Relaxed surfaces of TiMo (Pm-3m)

Miller indices refer to the conventional cell with roughly a = 3.2 Å. A slab's termination, or an adsorbate's site, needn't be the most stable one. Unless it was free, the lattice is the bulk crystal's, which may come from another functional.

A (110) slab (7 Mo and 7 Ti atoms), relaxed in r2SCAN:
14
Lattice="3.1534 0 0 0 4.4596 0 0 0 28.0789" pbc="T T F"
Mo 1.577 2.23 7.445
Ti 0 0 7.455
Mo 1.577 0 9.554
Ti 0 2.23 9.597
Ti 0 0 11.798
Mo 1.577 2.23 11.84
Mo 1.577 0 14.039
Ti 0 2.23 14.039
Mo 1.577 2.23 16.239
Ti 0 0 16.281
Mo 1.577 0 18.525
Ti 0 2.23 18.482
Ti 0 0 20.624
Mo 1.577 2.23 20.634

A (100) slab (10 Mo and 10 Ti atoms), relaxed in r2SCAN with the first 8 atoms held:
20
Lattice="3.1534 0 0 0 6.3069 0 0 0 28.8904" pbc="T T F"
Mo 1.577 1.577 12.08
Mo 1.577 4.73 12.08
Ti 0 0 13.657
Ti 0 3.153 13.657
Mo 1.577 1.577 15.234
Mo 1.577 4.73 15.234
Ti 0 0 16.81
Ti 0 3.153 16.81
Ti 0 3.131 7.488
Ti 0 6.284 7.491
Mo 1.577 1.562 8.858
Mo 1.577 4.717 8.858
Ti 0 3.147 10.47
Ti 0 6.3 10.473
Mo 1.577 1.677 18.448
Mo 1.577 4.638 18.451
Ti 0 0.007 19.781
Ti 0 3.16 20.167
Mo 1.577 1.164 21.537
Mo 1.577 5.159 21.537

A (210) slab (11 Mo and 11 Ti atoms), relaxed in r2SCAN with the first 10 atoms held:
22
Lattice="3.1534 0 0 0 7.0513 0 0 0 29.5077" pbc="T T F"
Mo 1.577 4.936 11.581
Ti 0 0 12.286
Mo 1.577 2.115 12.991
Ti 0 4.231 13.696
Mo 1.577 6.346 14.401
Ti 0 1.41 15.106
Mo 1.577 3.526 15.812
Ti 0 5.641 16.517
Mo 1.577 0.705 17.222
Ti 0 2.821 17.927
Mo 1.577 5.894 7.587
Ti 0 1.266 8.073
Mo 1.577 3.642 8.616
Ti 0 5.661 9.574
Mo 1.577 0.772 10.036
Ti 0 2.836 10.802
Mo 1.577 4.952 18.63
Ti 0 7.04 19.295
Mo 1.577 2.087 20.089
Ti 0 4.291 20.715
Mo 1.577 6.313 21.416
Ti 0 1.243 21.919

A (310) slab (15 Mo and 15 Ti atoms), relaxed in r2SCAN:
30
Lattice="3.1534 0 0 0 9.972 0 0 0 28.6608" pbc="T T F"
Ti 0 9.785 7.522
Mo 1.577 4.277 7.572
Mo 1.577 1.944 8.307
Ti 0 6.572 8.319
Mo 1.577 8.84 9.202
Ti 0 3.793 9.556
Ti 0 0.845 10.324
Mo 1.577 5.852 10.252
Ti 0 7.868 11.227
Mo 1.577 2.811 11.476
Mo 1.577 9.882 12.327
Ti 0 4.962 12.354
Mo 1.577 6.995 13.303
Ti 0 1.945 13.375
Mo 1.577 3.989 14.33
Ti 0 8.975 14.33
Ti 0 6.032 15.286
Mo 1.577 0.983 15.358
Ti 0 3.016 16.307
Mo 1.577 8.068 16.334
Mo 1.577 5.167 17.185
Ti 0 0.11 17.434
Ti 0 7.133 18.336
Mo 1.577 2.125 18.408
Ti 0 4.185 19.105
Mo 1.577 9.11 19.459
Ti 0 1.406 20.341
Mo 1.577 6.034 20.354
Mo 1.577 3.7 21.089
Ti 0 8.164 21.139
